Crystal record: Ti7Ir (Pm-3)

Ti7Ir was derived from Ta7Ir (Pm-3; itself a constructed crystal) by replacing Ta by Ti.

We optimised the atoms and lattice with plane-wave r2SCAN in our DFT code, keeping the symmetry. We then ran the hybrid HSE06 (our DFT code) on the result. For comparison we relaxed it with PBEsol (our DFT code) and the machine-learned potential PET-MAD-S 1.6.

Computing times, on virtual CPUs of a shared AMD EPYC server
Method | k-points | One run
r2SCAN (our DFT code) | 7×7×7 | 26 s on 1 CPU
PBEsol (our DFT code) | 7×7×7 | 17 s on 1 CPU
OFR2 (VASP) | 7×7×7 | not given
LAK (VASP) | 7×7×7 | not given
HSE06 (our DFT code) | 6×6×6 | 59 s on 4 CPUs
PET-MAD-S 1.6 | n/a | under 1 s on 1 CPU
One run is the wall time to compute the 8-atom cell from scratch, at fixed geometry with those k-points, plus any analysis of its bands, orbitals and charges, which differs between methods.

HSE06 tends to make a metal's bands too wide and its moments too large, so a GGA is often nearer to measurement. The density of states is a broadened average over interpolated bands, and can be 20% or more from the value at the Fermi level itself.

Cubic, Pm-3 (No. 200), with a = 5.074 Å
Ti 1a (0, 0, 0), 6f (0, 1/2, 0.254)
Ir 1b (1/2, 1/2, 1/2)

Property | r2SCAN | HSE06 | PBEsol | PET-MAD-S 1.6
Formation energy (eV/atom) | −0.193 | n/a | −0.204 | −0.252
Volume per atom (Å³) | 16.33 | n/a | 15.82 | 16.43
Density of states at E_F (states/eV per atom) | 1.85 | 1.39 | 1.78 | n/a
Highest phonon at Γ (cm⁻¹) | n/a | n/a | 298 | 314

It has no band gap in r2SCAN, and the states at the Fermi level are mainly Ti d. It has none in HSE06 either.

At 0 K, PBEsol finds it unstable against strain.